Relaxed structures: In0.3125Ga0.6875As/AlAs on In0.25Ga0.75As(001)

Each layer is strained to the substrate's lattice, and an alloy is one quasirandom cell.

A superlattice of the two layers (Al24As48Ga15In9), relaxed in r2SCAN:
96
Lattice="8.1459 0 0 0 8.1459 0 0 0 34.1714" pbc="T T T"
In 0.029 4.088 0.779
Ga 4.043 4.094 0.788
In 0.036 8.129 0.772
In 4.041 8.134 0.777
As 6.018 4.16 2.225
As 2.124 4.07 2.343
As 6.113 8.057 2.311
As 2.037 0.006 2.43
Ga 6.095 6.09 3.717
Ga 2.055 2.054 3.788
In 6.098 2.057 3.753
Ga 2.053 6.093 3.768
As 4.098 6.106 5.147
As 8.123 6.091 5.126
As 0.085 2.046 5.244
As 3.993 2.036 5.267
Ga 4.078 4.106 6.577
Ga 8.142 4.104 6.576
Ga 4.077 8.109 6.579
Ga 8.141 8.108 6.578
As 2.038 4.172 7.918
As 2.049 8.042 7.94
As 6.093 0 8.002
As 6.107 4.073 7.979
In 2.056 2.048 9.41
Ga 6.088 2.054 9.406
Ga 2.054 6.092 9.39
Ga 6.093 6.093 9.393
As 0.012 6.107 10.723
As 8.045 2.032 10.844
As 4.06 6.023 10.811
As 4.169 2.132 10.933
In 0.005 4.112 12.378
Ga 4.077 4.118 12.371
In 0.006 8.101 12.382
In 4.074 8.111 12.375
As 2.134 4.078 13.899
As 6.016 4.194 13.853
As 2.044 0.004 13.996
As 6.111 8.029 13.954
Ga 2.063 2.061 15.344
In 6.094 2.064 15.342
Ga 2.059 6.092 15.341
Ga 6.089 6.086 15.385
As 0.013 6.085 16.742
As 0.1 2.058 16.811
As 4.062 6.104 16.785
As 3.981 2.042 16.855
Al 0.024 8.13 18.137
Al 0.025 4.087 18.178
Al 4.051 4.087 18.193
Al 4.052 8.131 18.18
As 6.115 4.074 19.541
As 6.121 8.145 19.523
As 2.034 4.091 19.592
As 2.027 8.127 19.573
Al 2.033 2.032 20.943
Al 6.114 2.033 20.925
Al 6.114 6.113 20.928
Al 2.033 6.113 20.976
As 4.078 2.034 22.319
As 8.141 2.035 22.325
As 4.085 6.111 22.332
As 8.134 6.11 22.337
Al 4.077 0.002 23.713
Al 8.141 0.002 23.714
Al 4.077 4.07 23.714
Al 8.141 4.07 23.714
As 2.035 0 25.093
As 6.11 0.001 25.099
As 2.034 4.073 25.098
As 6.111 4.071 25.104
Al 2.032 2.033 26.483
Al 6.112 2.033 26.485
Al 2.032 6.113 26.485
Al 6.112 6.113 26.486
As 4.074 2.033 27.858
As 8.143 2.026 27.876
As 4.073 6.113 27.863
As 8.144 6.12 27.881
Al 4.075 0.003 29.248
Al 4.075 4.07 29.236
Al 8.14 4.07 29.247
Al 8.141 0.004 29.291
As 2.04 4.064 30.609
As 6.102 4.071 30.63
As 2.059 0.009 30.653
As 6.082 0.003 30.672
Al 2.056 2.058 32.032
Al 6.084 2.057 32.047
Al 2.054 6.09 31.996
Al 6.084 6.09 32.038
As 0.018 6.106 33.325
As 0.004 2.039 33.358
As 4.045 6.015 33.426
As 4.063 2.137 33.462
